Relaxed point defects in ZnSiP2 (I-42d)

Each is one defect in a periodic cell, named by the atoms that it adds and removes. Nearby atoms may have rearranged, and its site needn't be the most stable one. Unless it was free, the lattice is the bulk crystal's, which may come from another functional.

One P vacancy (P23Si12Zn12, charge +3), relaxed in r2SCAN:
47
Lattice="2.6886 -8.0659 -5.2343 2.6886 8.0659 -5.2343 8.0659 -2.6886 5.2343" pbc="T T T"
Zn 5.408 -2.729 -7.905
Zn 5.088 2.918 -7.606
Si 8.306 -0.352 -7.519
P 3.946 -4.091 -6.554
P 4.059 1.179 -6.561
P 6.683 -1.343 -6.492
Si 5.615 -5.038 -5.576
Zn 2.712 2.664 -5.267
Zn 8.148 -2.767 -5.192
Si 5.4 0.002 -5.194
Si 10.766 0.001 -5.188
Zn 8.064 2.699 -5.208
Si 5.355 5.36 -5.234
P 6.597 -4.073 -3.884
P 11.987 -4.088 -3.891
P 9.519 -1.353 -3.908
P 4.108 -1.315 -3.922
P 6.676 1.328 -3.93
P 4.139 3.997 -3.944
Zn 2.662 0.04 -2.651
Si 5.434 2.686 -2.662
Zn 8.101 -5.421 -2.63
Si 5.349 -2.65 -2.632
Si 10.738 -2.72 -2.617
Zn 8.082 -0.012 -2.599
P 4.05 1.446 -1.361
P 9.418 -9.265 -1.303
P 6.728 -6.811 -1.28
P 4.052 -3.936 -1.304
P 9.368 -3.942 -1.327
P 1.375 -1.407 -1.318
P 6.695 -1.415 -1.322
P 9.441 1.424 -1.324
P 6.754 3.93 -1.33
Zn 10.482 5.155 -0.227
Zn 10.731 -5.29 0.008
Si 8.036 -2.674 -0.031
Zn 5.399 0.039 -0.007
Si 8.078 2.649 -0.028
P 9.308 -6.651 1.283
P 6.796 -4.002 1.295
P 3.916 -1.298 1.261
P 9.321 -1.344 1.257
P 6.816 1.339 1.289
Si 8.074 -0.024 2.549
Si 8.046 -5.336 2.614
Zn 5.39 -2.66 2.621

One P vacancy (P23Si12Zn12, charge -3), loosely relaxed in r2SCAN:
47
Lattice="2.6886 -8.0659 -5.2343 2.6886 8.0659 -5.2343 8.0659 -2.6886 5.2343" pbc="T T T"
Zn 5.367 -2.604 -7.891
Si 7.964 0.053 -7.707
P 4.011 -3.997 -6.587
P 4.164 1.272 -6.647
P 6.716 -1.317 -6.428
Zn 2.756 2.651 -5.307
Si 5.274 -5.263 -5.18
Zn 13.339 -2.635 -5.211
Si 5.328 -0.008 -5.228
Zn 8.099 -2.676 -5.133
P 11.928 -4.02 -3.967
Zn 3.986 -6.726 -3.878
P 6.631 -3.967 -3.876
P 4.093 -1.315 -3.864
P 9.545 -1.319 -3.883
P 6.595 1.362 -3.914
P 4.106 4.059 -3.944
Zn 7.988 -5.382 -2.555
Si 5.353 -2.67 -2.553
Si 10.778 -2.672 -2.565
Zn 2.644 0.047 -2.562
Zn 8.057 0.024 -2.608
Si 5.334 2.71 -2.611
P 9.349 -9.282 -1.356
P 3.969 -3.95 -1.374
P 9.377 -3.914 -1.28
P 1.267 -1.394 -1.277
P 6.691 -1.374 -1.264
P 3.962 1.535 -1.265
P 9.401 1.458 -1.3
P 6.698 3.964 -1.308
P 6.726 -6.849 -1.2
Zn 5.336 -5.329 -0.019
Si 2.677 -2.671 -0.046
Si 8.038 -2.649 0.018
Zn 5.272 0.032 0.041
Si 8.01 2.688 0.007
Si 8.128 -8.012 0.073
Zn 10.693 -5.373 0.074
P 6.796 -4.002 1.32
P 3.817 -1.289 1.332
P 9.303 -1.286 1.308
P 6.753 1.351 1.323
P 9.39 -6.78 1.445
Si 8.09 -5.385 2.59
Zn 5.311 -2.63 2.572
Si 8.042 0.052 2.639

One P vacancy (P23Si12Zn12, charge +1), relaxed in r2SCAN:
47
Lattice="2.6886 -8.0659 -5.2343 2.6886 8.0659 -5.2343 8.0659 -2.6886 5.2343" pbc="T T T"
Zn 5.411 -2.733 -7.776
Zn 5.153 2.875 -7.686
P 6.738 -1.174 -6.611
P 4.027 1.233 -6.555
P 4.065 -4.205 -6.476
Zn 2.734 -2.683 -5.268
Zn 8.068 -2.681 -5.293
Si 5.396 0.004 -5.246
Zn 2.698 2.7 -5.219
Zn 8.07 2.68 -5.216
Si 5.387 5.371 -5.223
Si 5.372 -5.515 -5.122
P 6.619 -4.042 -3.954
P 9.499 -1.345 -3.957
P 12.002 -4.093 -3.862
P 4.144 -1.343 -3.942
P 6.627 1.343 -3.917
P 4.136 4.03 -3.909
Si 5.375 -7.957 -2.73
Zn 8.091 -5.35 -2.636
Si 5.4 -2.685 -2.642
Si 10.742 -2.688 -2.636
Zn 2.725 0.016 -2.634
Zn 8.081 0.005 -2.629
Si 5.375 2.676 -2.599
P 9.41 -9.295 -1.303
P 6.716 -6.77 -1.348
P 4.058 -3.944 -1.319
P 9.429 -3.942 -1.319
P 1.382 -1.429 -1.318
P 6.756 -1.446 -1.333
P 4.046 1.404 -1.278
P 9.428 1.435 -1.316
P 6.735 3.935 -1.312
Zn 10.546 5.185 -0.16
Si 8.037 -8.056 -0.027
Si 8.081 -2.691 -0.014
Zn 5.425 -0.028 -0.023
Si 8.067 2.661 -0.004
P 9.299 -6.676 1.249
P 6.805 -4.008 1.301
P 3.939 -1.312 1.285
P 9.333 -1.35 1.303
P 6.828 1.327 1.315
Si 8.053 -5.35 2.61
Zn 5.364 -2.672 2.614
Si 8.101 -0.007 2.619

One P vacancy (P23Si12Zn12, charge -1), loosely relaxed in r2SCAN:
47
Lattice="2.6886 -8.0659 -5.2343 2.6886 8.0659 -5.2343 8.0659 -2.6886 5.2343" pbc="T T T"
Zn 5.364 -2.611 -7.952
Si 7.812 -0.024 -7.935
Zn 5.146 2.798 -7.671
P 4.023 -4.038 -6.699
P 6.709 -1.362 -6.483
P 4.006 1.162 -6.526
Si 5.152 -5.492 -5.411
Si 10.721 -0.043 -5.256
Zn 8.015 -2.817 -5.191
Si 5.386 -0.079 -5.233
Zn 8.121 2.622 -5.233
Zn 2.695 2.683 -5.212
Zn 3.581 -7.398 -4.917
P 6.475 -4.198 -3.992
P 12.07 -3.902 -4.036
P 4.103 -1.397 -3.944
P 9.471 -1.39 -3.924
P 6.631 1.314 -3.946
P 4.159 4.04 -3.949
Zn 7.977 -5.445 -2.657
Si 5.368 -2.762 -2.673
Si 10.739 -2.753 -2.663
Zn 2.699 -0.012 -2.665
Zn 8.066 -0.014 -2.614
Si 5.402 2.683 -2.645
P 6.656 -6.912 -1.376
P 9.352 -3.984 -1.361
P 4.021 1.457 -1.39
P 4.058 -3.993 -1.31
P 6.682 -1.471 -1.336
P 9.427 1.445 -1.307
P 6.749 3.93 -1.315
P 9.573 -9.326 -1.152
P 1.408 -1.351 -1.202
Zn 10.742 -5.397 -0.064
Si 2.752 -2.684 0.011
Si 8.049 -2.704 -0.033
Zn 5.314 0.005 -0.038
Si 8.108 2.719 0.016
P 9.282 -6.699 1.29
P 6.813 -4.022 1.326
P 9.281 -1.346 1.291
P 6.793 1.345 1.254
P 3.942 -1.327 1.372
Si 8.02 0.028 2.598
Si 8.092 -5.298 2.691
Zn 5.452 -2.638 2.714

One P vacancy (P23Si12Zn12, charge -2, atomic moments summing to 0.5 μB), loosely relaxed in r2SCAN:
47
Lattice="2.6886 -8.0659 -5.2343 2.6886 8.0659 -5.2343 8.0659 -2.6886 5.2343" pbc="T T T"
Zn 5.39 -2.612 -7.89
Si 7.955 -0.009 -7.707
P 4.171 1.274 -6.654
P 4.001 -3.981 -6.61
P 6.714 -1.34 -6.409
Zn 13.313 -2.683 -5.267
Zn 2.763 2.66 -5.312
Si 5.24 -5.256 -5.232
Si 5.329 -0.009 -5.225
Zn 8.085 -2.708 -5.112
P 6.587 -4.006 -3.875
P 11.945 -4.01 -3.932
P 4.085 -1.313 -3.874
P 9.526 -1.324 -3.879
P 6.592 1.36 -3.908
P 4.116 4.056 -3.941
Zn 3.984 -6.652 -3.804
Zn 7.993 -5.382 -2.566
Si 5.34 -2.669 -2.559
Si 10.766 -2.661 -2.553
Zn 8.048 0.025 -2.605
Zn 2.652 0.053 -2.581
Si 5.343 2.714 -2.604
P 3.961 -3.96 -1.383
P 9.374 -9.245 -1.323
P 9.367 -3.913 -1.281
P 1.311 -1.395 -1.273
P 6.679 -1.375 -1.269
P 3.955 1.533 -1.272
P 9.41 1.459 -1.305
P 6.706 3.967 -1.292
P 6.697 -6.84 -1.232
Zn 5.323 -5.329 -0.014
Si 2.702 -2.684 -0.026
Si 8.031 -2.644 0.014
Zn 5.28 0.049 0.033
Si 8.036 2.693 0.001
Si 8.09 -7.997 0.078
Zn 10.69 -5.367 0.065
P 6.801 -4.006 1.321
P 3.855 -1.299 1.35
P 9.306 -1.287 1.298
P 6.766 1.37 1.312
P 9.384 -6.779 1.429
Si 8.091 -5.375 2.6
Zn 5.346 -2.648 2.607
Si 8.054 0.066 2.617

One Zn vacancy (P24Si12Zn11, charge -2), loosely relaxed in r2SCAN:
47
Lattice="2.6886 -8.0659 -5.2343 2.6886 8.0659 -5.2343 8.0659 -2.6886 5.2343" pbc="T T T"
Zn 5.333 -2.638 -7.92
P 4.046 -4.113 -6.563
P 6.72 -1.241 -6.57
P 4.024 1.246 -6.559
Si 5.366 -0.006 -5.254
Si 5.351 -5.398 -5.221
Zn 2.688 -2.706 -5.227
Zn 8.07 -2.669 -5.248
P 4.089 -6.817 -4.052
P 12.042 -3.943 -4.035
P 6.627 -4.024 -3.943
P 4.124 -1.345 -3.915
P 9.508 -1.339 -3.926
P 6.616 1.339 -3.927
P 4.137 4.028 -3.927
Si 5.361 -8.024 -2.671
Zn 2.74 -5.443 -2.687
Si 10.772 -2.734 -2.661
Zn 8.054 -5.382 -2.618
Si 5.382 -2.702 -2.618
Zn 2.63 -0.045 -2.563
Zn 8.075 0.004 -2.613
Si 5.378 2.688 -2.609
P 6.715 -6.819 -1.306
P 4.043 -3.969 -1.321
P 9.407 -3.943 -1.309
P 6.724 -1.443 -1.302
P 4.023 1.434 -1.313
P 9.407 1.442 -1.301
P 6.735 3.944 -1.311
P 9.499 -9.356 -1.202
P 1.279 -1.41 -1.199
Si 8.09 -8.088 -0.041
Zn 5.398 -5.375 0.02
Si 2.679 -2.688 -0.038
Si 8.067 -2.7 0.011
Zn 5.364 -0.002 0.014
Zn 10.748 -0.01 0.011
Si 8.081 2.713 0.032
P 9.314 -6.739 1.313
P 6.837 -4.043 1.339
P 3.944 -1.365 1.321
P 9.299 -1.342 1.328
P 6.816 1.342 1.309
Si 8.124 -5.374 2.663
Zn 5.439 -2.637 2.674
Si 8.021 -0.015 2.662

One Zn vacancy (P24Si12Zn11, charge -1, atomic moments summing to 0.5 μB), loosely relaxed in r2SCAN:
47
Lattice="2.6886 -8.0659 -5.2343 2.6886 8.0659 -5.2343 8.0659 -2.6886 5.2343" pbc="T T T"
Zn 5.344 -2.624 -7.924
P 4.056 -4.093 -6.56
P 6.714 -1.239 -6.563
P 4.028 1.245 -6.555
Si 5.368 -5.385 -5.22
Zn 2.685 -2.705 -5.221
Zn 8.065 -2.676 -5.246
Si 5.362 -0.004 -5.242
Si 10.755 -0.01 -5.223
Zn 2.688 2.681 -5.229
Zn 8.088 2.685 -5.209
P 4.087 -6.803 -4.07
P 12.042 -3.917 -4.059
P 6.633 -4.022 -3.933
P 4.119 -1.35 -3.915
P 9.492 -1.346 -3.915
P 6.622 1.338 -3.929
P 4.132 4.03 -3.927
Si 5.351 -8.029 -2.66
Zn 2.735 -5.444 -2.67
Zn 8.067 -5.373 -2.614
Si 5.379 -2.698 -2.615
Si 10.771 -2.727 -2.649
Zn 2.643 -0.034 -2.572
Zn 8.061 0.003 -2.605
Si 5.373 2.679 -2.614
Zn 8.098 5.357 -2.588
P 9.415 -9.335 -1.27
P 6.731 -6.817 -1.319
P 4.05 -3.976 -1.321
P 9.416 -3.947 -1.306
P 6.719 -1.443 -1.299
P 4.027 1.434 -1.311
P 9.408 1.431 -1.305
P 6.717 3.928 -1.301
P 1.295 -1.401 -1.213
Si 2.682 -2.697 -0.021
Si 8.071 -2.697 0.002
Zn 5.369 0 0.013
Si 8.093 2.701 0.032
P 9.325 -6.738 1.327
P 6.853 -4.054 1.327
P 3.947 -1.356 1.321
P 9.313 -1.347 1.317
P 6.815 1.337 1.318
Si 8.122 -5.379 2.671
Si 8.065 -0.008 2.656

One Si vacancy (P24Si11Zn12, charge -4), loosely relaxed in r2SCAN:
47
Lattice="2.6886 -8.0659 -5.2343 2.6886 8.0659 -5.2343 8.0659 -2.6886 5.2343" pbc="T T T"
Zn 5.396 -0.006 -10.437
Zn 5.478 -2.586 -7.815
Si 8.056 -0.117 -7.826
Zn 5.295 2.579 -7.776
P 4.056 -4.106 -6.551
P 6.657 -1.089 -6.497
P 4.065 1.118 -6.454
Zn 7.965 -2.593 -5.324
Zn 2.755 2.64 -5.309
Si 5.388 -5.393 -5.249
Si 10.722 0.008 -5.237
Si 5.394 5.332 -5.247
Zn 2.752 -2.632 -5.141
Zn 7.982 2.581 -5.118
P 4.273 -1.298 -4.009
P 9.448 -1.326 -3.961
P 6.458 1.251 -3.992
P 4.17 -6.741 -3.913
P 6.605 -4.022 -3.935
P 11.973 -3.987 -3.893
P 4.137 4.032 -3.915
Si 5.262 -2.689 -2.658
Zn 2.785 -0.09 -2.693
Zn 7.986 0.097 -2.686
Si 5.481 2.665 -2.667
Zn 8.047 -5.356 -2.613
Si 10.752 -2.553 -2.574
Si 10.76 2.675 -2.61
Zn 8.064 5.361 -2.623
P 9.415 -9.313 -1.307
P 6.713 -6.822 -1.326
P 4.035 -4.014 -1.286
P 9.419 -3.93 -1.313
P 6.721 -1.473 -1.348
P 1.363 -1.442 -1.31
P 4.052 1.453 -1.341
P 9.399 1.451 -1.289
P 6.701 3.981 -1.267
Zn 5.408 0.002 -0.051
Si 8.058 -2.693 -0.017
Si 8.072 2.74 0.003
P 9.316 -6.734 1.309
P 6.823 -4.058 1.302
P 3.983 -1.353 1.251
P 9.323 -1.351 1.307
P 6.832 1.352 1.306
Si 8.094 0.001 2.619

One Si vacancy (P24Si11Zn12, charge -3, atomic moments summing to 0.5 μB), loosely relaxed in r2SCAN:
47
Lattice="2.6886 -8.0659 -5.2343 2.6886 8.0659 -5.2343 8.0659 -2.6886 5.2343" pbc="T T T"
Zn 5.393 -0.003 -10.449
Si 8.048 -0.059 -7.853
Zn 5.425 -2.638 -7.843
Zn 5.338 2.636 -7.819
P 6.614 -1.11 -6.559
P 4.041 -4.109 -6.543
P 4.119 1.132 -6.533
Si 5.4 -5.382 -5.262
Zn 7.947 -2.575 -5.27
Zn 2.773 2.61 -5.258
Si 10.731 0.008 -5.24
Si 5.384 5.341 -5.238
Zn 2.757 -2.638 -5.125
Zn 7.984 2.6 -5.111
P 4.276 -1.293 -4.008
P 6.466 1.266 -3.987
P 4.157 -6.716 -3.939
P 6.605 -4.019 -3.928
P 11.981 -4.016 -3.924
P 9.466 -1.314 -3.935
P 4.143 4.021 -3.909
Si 5.268 -2.679 -2.651
Zn 2.79 -0.096 -2.68
Zn 7.982 0.096 -2.67
Zn 8.048 -5.361 -2.61
Si 10.759 -2.624 -2.6
Si 5.481 2.665 -2.649
Si 10.757 2.677 -2.606
Zn 8.068 5.366 -2.618
P 9.418 -9.311 -1.309
P 6.705 -6.814 -1.314
P 4.038 -3.992 -1.277
P 9.422 -3.946 -1.306
P 6.719 -1.468 -1.338
P 1.36 -1.444 -1.306
P 4.057 1.45 -1.336
P 9.414 1.425 -1.286
P 6.694 4 -1.262
Si 8.059 -2.697 -0.017
Zn 5.4 0 -0.037
Si 8.059 2.716 -0.004
P 9.308 -6.724 1.305
P 6.82 -4.054 1.306
P 3.967 -1.35 1.275
P 9.327 -1.37 1.314
P 6.826 1.347 1.311
Si 8.096 -0.002 2.615

One interstitial P atom (P25Si12Zn12, charge +1), loosely relaxed in r2SCAN:
49
Lattice="2.6886 -8.0659 -5.2343 2.6886 8.0659 -5.2343 8.0659 -2.6886 5.2343" pbc="T T T"
Zn 5.342 -2.75 -7.872
Si 8.063 0.004 -7.84
P 4.204 1.089 -6.693
P 6.743 -1.315 -6.567
P 3.968 -4.124 -6.54
Si 5.341 -5.373 -5.269
Si 5.428 -0.083 -5.261
Zn 3.688 2.671 -5.26
Zn 8.023 -2.681 -5.207
Zn 13.408 -2.681 -5.207
Si 10.686 -0.004 -5.179
Zn 8.024 2.673 -5.218
P 4.141 -6.734 -3.95
P 4.081 -1.335 -3.961
P 6.57 -4.02 -3.948
P 11.982 -4.04 -3.898
P 9.456 -1.361 -3.878
P 6.606 1.324 -3.936
P 4.436 4.236 -3.813
Zn 2.75 -5.355 -2.679
Si 5.317 -2.69 -2.659
Zn 7.949 -0.094 -2.652
Zn 2.65 0.052 -2.692
Zn 7.945 -5.365 -2.603
Si 10.691 -2.727 -2.609
Si 5.47 2.716 -2.57
Si 10.75 2.657 -2.57
Zn 8.034 5.42 -2.593
P 4.002 1.489 -1.385
P 6.68 -6.817 -1.264
P 9.342 -3.97 -1.3
P 4.033 -3.929 -1.31
P 6.62 -1.458 -1.312
P 1.333 -1.406 -1.298
P 9.115 1.476 -1.338
P 6.702 4.022 -1.253
P 9.334 -9.31 -1.233
Si 7.912 -2.78 -0.054
Zn 5.354 0.098 -0.051
Zn 10.701 -5.387 0.016
Si 2.825 -2.551 -0.021
Si 7.94 2.767 0.07
P 9.687 0.55 0.547
P 9.282 -6.738 1.348
P 9.039 -1.393 1.305
P 4.024 -1.225 1.309
P 6.695 1.398 1.335
P 6.741 -4.08 1.379
Si 7.908 0.037 2.669

One interstitial P atom (P25Si12Zn12, charge +3), loosely relaxed in r2SCAN:
49
Lattice="2.6886 -8.0659 -5.2343 2.6886 8.0659 -5.2343 8.0659 -2.6886 5.2343" pbc="T T T"
P 4.798 1.499 -8.896
Zn 5.431 -2.706 -7.885
Si 8.13 -0.051 -7.747
Zn 5.093 3.299 -7.287
P 4.058 -4.105 -6.595
P 4.072 1.141 -6.62
P 6.763 -1.317 -6.539
Si 5.411 -5.323 -5.321
Zn 2.763 -2.684 -5.265
Zn 2.739 2.753 -5.256
Zn 8.099 -2.763 -5.237
Si 5.485 -0.045 -5.229
Zn 8.162 2.661 -5.156
P 4.238 -6.862 -4.019
P 9.517 -1.373 -3.955
P 4.162 -1.338 -3.957
P 6.634 -4.067 -3.922
P 12.013 -4.092 -3.946
P 6.668 1.346 -3.933
P 4.197 4.042 -3.949
Zn 8.086 -5.415 -2.65
Si 10.68 -2.791 -2.665
Si 5.449 -2.645 -2.653
Zn 2.752 0.026 -2.669
Zn 8.11 -0.01 -2.654
Si 5.409 2.678 -2.627
P 9.509 -9.331 -1.359
P 1.491 -1.491 -1.371
P 9.448 1.423 -1.354
P 6.766 -6.806 -1.284
P 9.396 -4.002 -1.306
P 6.781 -1.411 -1.329
P 4.057 1.425 -1.324
P 6.758 3.928 -1.334
P 4.216 -3.824 -1.168
Si 8.093 -8.131 -0.054
Si 8.078 2.647 -0.059
Si 8.105 -2.679 -0.032
Zn 5.428 0.015 -0.029
Si 2.789 -2.625 0.086
P 9.401 -1.348 1.241
P 9.307 -6.685 1.25
P 6.88 -3.999 1.323
P 6.85 1.338 1.284
P 4.014 -1.266 1.354
Si 8.144 0.004 2.538
Si 8.081 -5.347 2.632
Zn 5.405 -2.696 2.631
Zn 8.102 -2.904 5.055

One interstitial P atom (P25Si12Zn12, charge -1), loosely relaxed in r2SCAN:
49
Lattice="2.6886 -8.0659 -5.2343 2.6886 8.0659 -5.2343 8.0659 -2.6886 5.2343" pbc="T T T"
Zn 5.376 0.021 -10.443
Zn 5.415 -2.729 -7.823
Zn 5.293 2.756 -7.746
P 6.748 -1.269 -6.555
P 4.06 -4.126 -6.492
P 4.012 1.248 -6.502
Si 5.418 -0.001 -5.268
Zn 8.041 -2.738 -5.226
Zn 2.697 2.701 -5.204
Si 5.349 5.398 -5.195
Si 5.167 -5.168 -4.873
P 6.819 1.352 -4.127
P 4.127 -1.338 -3.994
P 12.043 -4.052 -3.91
P 9.535 -1.365 -3.947
P 4.161 4.003 -3.908
P 3.987 -6.693 -3.778
P 6.507 -3.789 -3.718
Si 5.546 2.592 -2.783
Zn 8.043 -5.321 -2.709
Zn 2.619 -0.07 -2.728
Zn 8.109 0.014 -2.66
Si 5.37 -8.028 -2.608
Si 10.785 -2.697 -2.622
Si 5.329 -2.472 -2.474
P 4.427 0.994 -1.793
P 6.795 -6.799 -1.379
P 9.429 -9.314 -1.306
P 9.421 -3.939 -1.332
P 4.018 -3.849 -1.275
P 1.344 -1.411 -1.296
P 9.44 1.44 -1.316
P 6.752 3.914 -1.338
P 6.802 -1.342 -1.222
Zn 10.75 -5.378 -0.051
Zn 5.486 -5.311 -0.141
P 4.42 2.188 -0.058
Si 8.081 -8.055 -0.015
Si 8.114 -2.686 -0.024
Si 8.1 2.681 -0.004
Zn 5.472 -0.056 0.178
P 9.315 -6.686 1.304
P 6.835 -4.001 1.283
P 3.908 -1.328 1.333
P 9.33 -1.328 1.315
P 6.928 1.356 1.387
Si 8.065 -5.346 2.613
Zn 5.385 -2.69 2.621
Si 8.143 -0.005 2.665

One interstitial P atom (P25Si12Zn12, charge -3), loosely relaxed in r2SCAN:
49
Lattice="2.6886 -8.0659 -5.2343 2.6886 8.0659 -5.2343 8.0659 -2.6886 5.2343" pbc="T T T"
Zn 5.366 -2.71 -7.896
Si 8.046 -0.022 -7.865
P 4.056 -4.16 -6.599
P 6.722 -1.283 -6.552
P 4.069 1.239 -6.616
Zn 2.878 2.939 -5.547
Si 5.398 0.018 -5.268
Si 10.704 0.009 -5.264
Si 5.36 -5.369 -5.245
Zn 8.107 -2.74 -5.24
Zn 7.988 2.749 -5.214
Si 5.36 5.37 -5.237
P 4.107 -6.757 -3.969
P 11.954 -4.123 -3.971
P 4.142 -1.362 -4.009
P 6.573 -3.985 -3.902
P 9.496 -1.332 -3.906
P 6.612 1.364 -3.925
P 4.171 4.013 -3.91
P 9.228 -6.524 -3.557
Zn 2.686 -5.34 -2.704
Si 10.756 -2.724 -2.664
Si 5.358 -2.613 -2.626
Zn 8.142 0.104 -2.579
Si 5.402 2.687 -2.562
Zn 8.09 5.288 -2.589
Zn 3.038 -0.108 -2.458
Zn 7.858 -5.182 -2.383
P 9.578 1.718 -1.587
P 4.004 -3.906 -1.353
P 9.359 -9.3 -1.31
P 1.423 -1.412 -1.35
P 6.69 -1.306 -1.307
P 6.591 -6.813 -1.242
P 9.364 -3.769 -1.247
P 4.129 1.464 -1.19
P 6.792 3.838 -1.242
Zn 10.77 -5.338 -0.179
Zn 10.691 5.32 -0.062
Si 8.126 -2.406 0.091
Si 8.033 2.345 0.095
Zn 5.429 0.087 0.205
P 8.806 0.009 0.471
P 9.38 -6.674 1.133
P 6.825 -3.947 1.143
P 3.947 -1.374 1.334
P 9.206 -1.88 1.964
Si 8.206 -5.216 2.357
Si 8.003 0.017 2.565

One interstitial P atom (P25Si12Zn12, charge +2, atomic moments summing to 0.5 μB), loosely relaxed in r2SCAN:
49
Lattice="2.6886 -8.0659 -5.2343 2.6886 8.0659 -5.2343 8.0659 -2.6886 5.2343" pbc="T T T"
P 4.939 1.537 -8.593
Zn 5.413 -2.751 -7.857
Si 8.156 -0.116 -7.748
P 4.09 1.092 -6.589
P 4.045 -4.155 -6.539
P 6.771 -1.359 -6.525
Zn 2.774 -2.624 -5.305
Zn 2.774 2.718 -5.3
Si 5.403 -5.367 -5.246
Zn 8.119 -2.773 -5.209
Si 5.496 -0.075 -5.217
Zn 8.152 2.63 -5.196
P 4.28 -6.988 -3.99
P 6.645 -4.07 -3.894
P 12.013 -4.143 -3.939
P 9.546 -1.378 -3.932
P 4.181 -1.346 -3.928
P 6.665 1.341 -3.933
P 4.18 4.011 -3.945
Zn 2.645 -4.369 -2.655
Si 10.719 -2.806 -2.663
Zn 8.13 0.007 -2.661
Zn 8.082 -5.443 -2.629
Si 5.483 -2.633 -2.613
Zn 2.737 0.013 -2.647
Si 5.407 2.669 -2.611
Zn 8.059 5.388 -2.602
P 1.426 -1.468 -1.367
P 9.481 -9.348 -1.347
P 6.771 -6.861 -1.284
P 9.388 -3.983 -1.328
P 6.811 -1.383 -1.328
P 4.05 1.417 -1.301
P 9.455 1.423 -1.348
P 6.765 3.908 -1.314
P 4.212 -3.834 -1.195
Zn 10.721 5.203 -0.121
Si 8.121 -8.137 -0.019
Si 2.737 -2.657 0.047
Si 8.1 -2.673 -0.024
Zn 5.423 -0.007 -0.017
Si 8.075 2.613 -0.03
P 9.123 -6.446 1.119
P 9.405 -1.348 1.247
P 6.788 -3.944 1.299
P 3.999 -1.325 1.321
P 6.839 1.305 1.302
Si 7.992 -5.273 2.615
Si 8.125 -0.03 2.566

One interstitial Si atom (P24Si13Zn12, charge +4), relaxed in r2SCAN:
49
Lattice="2.6886 -8.0659 -5.2343 2.6886 8.0659 -5.2343 8.0659 -2.6886 5.2343" pbc="T T T"
Zn 5.392 -0.022 -10.444
Zn 5.378 -2.705 -7.887
Zn 5.341 2.709 -7.85
P 3.964 -4.055 -6.579
P 6.686 -1.239 -6.612
P 4.042 1.247 -6.544
Si 5.182 -5.351 -5.265
Zn 8.049 -2.482 -5.251
Si 5.389 0 -5.267
Si 10.749 0.022 -5.216
Zn 2.715 2.651 -5.24
Si 8.065 -5.375 -5.066
P 6.561 -4.016 -4.033
P 6.669 1.318 -3.972
P 4.111 4.039 -3.961
P 4.076 -6.716 -3.912
P 12.024 -4.02 -3.906
P 4.185 -1.368 -3.933
P 9.52 -1.332 -3.913
Si 5.39 2.675 -2.784
Zn 2.612 -0.153 -2.705
Si 5.359 -8.041 -2.638
Si 10.764 -2.678 -2.615
Zn 8.095 0.024 -2.637
Si 5.36 -2.636 -2.512
Zn 8.077 -5.37 -2.431
P 6.703 -6.825 -1.307
P 4.041 -3.967 -1.312
P 9.424 -3.905 -1.288
P 1.333 -1.44 -1.286
P 6.8 -1.433 -1.327
P 9.483 1.389 -1.341
P 4.053 1.534 -1.266
P 6.707 3.837 -1.26
P 9.39 -9.338 -1.241
Zn 5.4 -5.353 0.003
Zn 10.725 -5.356 0.043
Si 2.686 -2.71 -0.037
Si 8.058 -2.694 0.045
Zn 5.392 -0.198 0.009
Si 8.255 2.657 -0.029
P 6.878 1.323 1.211
P 9.315 -6.707 1.309
P 6.797 -4.043 1.339
P 3.888 -1.362 1.319
P 9.316 -1.312 1.332
Zn 5.451 -2.555 2.539
Si 8.088 -5.376 2.614
Si 8.065 -0.082 2.726

One interstitial Si atom (P24Si13Zn12, charge +2), loosely relaxed in r2SCAN:
49
Lattice="2.6886 -8.0659 -5.2343 2.6886 8.0659 -5.2343 8.0659 -2.6886 5.2343" pbc="T T T"
Zn 5.398 -2.488 -7.642
P 4.171 1.13 -6.665
P 3.981 -4.151 -6.526
P 6.832 -1.208 -6.465
Zn 2.827 2.425 -5.452
Si 5.371 -5.398 -5.233
Zn 8.087 -2.722 -5.179
Si 5.417 -0.023 -5.198
Si 10.72 -0.014 -5.246
P 4.111 -6.737 -3.95
P 11.967 -4.048 -3.964
P 4.095 4.002 -3.962
P 6.595 -4.031 -3.928
P 9.502 -1.354 -3.902
P 4.113 -1.346 -3.94
P 6.62 1.375 -3.909
Zn 2.716 -5.351 -2.68
Si 5.395 -8.044 -2.64
Zn 8.022 -5.36 -2.616
Si 5.347 -2.692 -2.624
Si 10.73 -2.723 -2.626
Zn 2.689 -0.002 -2.64
Zn 8.035 -0.029 -2.619
Si 5.339 2.653 -2.591
P 1.316 -1.415 -1.351
P 9.345 -9.369 -1.302
P 6.712 -6.803 -1.31
P 9.392 -3.954 -1.318
P 4.002 -3.949 -1.319
P 6.689 -1.435 -1.322
P 4.001 1.414 -1.309
P 9.409 1.432 -1.321
P 6.674 3.963 -1.345
Si 2.65 -2.662 -0.068
Si 8.026 -2.703 -0.053
Zn 5.357 -5.367 -0.01
Zn 10.72 -5.356 0.014
Zn 5.335 -0.037 -0.009
Si 7.971 2.681 -0.042
Si 9.754 1.294 1.246
P 9.301 -6.739 1.282
P 6.805 -4.037 1.291
P 3.894 -1.371 1.292
P 9.282 -1.349 1.293
P 6.73 1.34 1.303
Si 8.076 -5.377 2.57
Zn 5.35 -2.706 2.571
Si 7.963 -0.028 2.635
Zn 8.056 -2.695 5.217
